Relaxed point defects in Tl3In6AgLi2Se12 (I-4)

Each is one defect in a periodic cell, named by the atoms that it adds and removes. Nearby atoms may have rearranged, and its site needn't be the most stable one. Unless it was free, the lattice is the bulk crystal's, which may come from another functional.

One In vacancy (Ag3In17Li6Se36Tl9), relaxed in r2SCAN+rVV10:
71
Lattice="7.091 -7.091 0 -10.6365 3.5455 -13.4432 17.7275 10.6365 13.4432" pbc="T T T"
In -7.064 3.692 -11.227
Li -3.761 0.001 -10.941
Se -1.918 -1.922 -10.306
Se -5.333 2.103 -10.021
In -3.553 3.629 -8.862
Tl -0.005 0.027 -8.767
Se -2.087 1.998 -7.528
Se 2.098 -1.884 -7.429
In 3.59 0.136 -6.771
Ag 0.023 3.523 -6.657
Se -1.412 5.765 -6.02
Se 1.571 1.518 -5.745
Tl 3.562 -3.185 -4.585
In -0.122 -0.046 -4.539
Tl 3.445 3.735 -4.442
In 0.051 7.182 -4.432
Se -1.64 1.639 -3.29
Se 5.457 8.85 -3.299
Se 5.466 1.645 -3.23
Se 1.35 -1.499 -2.997
Se 1.396 5.587 -2.931
Se 8.369 5.67 -2.739
Li 3.435 0.178 -2.253
In -0.135 3.557 -2.348
In 6.874 3.567 -2.162
Se 4.924 -2.004 -1.619
Se 8.884 2.124 -1.396
Li 4.173 7.665 -1.417
Se 4.899 12.153 -1.437
Se 1.797 2.071 -1.342
Se 4.933 5.097 -1.326
Se 8.866 9.181 -1.22
In 3.459 -3.427 -0.057
Tl 7.092 -0.133 -0.146
In 3.358 3.579 0.046
Tl 14.017 7.023 -0.018
In 10.437 3.61 0.056
Tl 7.27 6.854 0.206
Se 11.955 1.677 0.915
Se 5.064 1.997 1.196
Se 12.199 9.249 1.202
Se 9.159 12.383 1.384
Se 9 -2.04 1.576
Se 9.155 5.024 1.742
In 10.531 -0.037 2.238
Li 7.015 3.519 2.241
Tl 10.756 7.37 2.592
Se 12.691 5.681 2.983
Se 8.58 8.744 2.97
Se 12.576 -1.44 3.152
Se 8.644 1.532 3.154
Li 9.372 11.099 3.593
In 14.173 0.128 4.445
Tl 10.59 3.709 4.428
In 14.228 7.172 4.445
Se 12.594 8.899 5.487
Se 15.687 5.367 5.626
Se 12.632 1.66 5.828
Ag 18.33 5.457 5.751
Se 8.612 5.703 5.868
Ag 10.852 7.174 6.625
In 14.196 3.549 6.759
In 14.183 10.585 6.778
Se 16.144 9.05 7.442
Se 16.203 2.051 7.582
Se 12.341 5.154 7.709
Se 19.512 4.98 7.986
In 17.638 3.558 9.066
Tl 14.034 7.407 9.187
Li 21.176 3.8 11.203
In 17.601 7.129 11.227
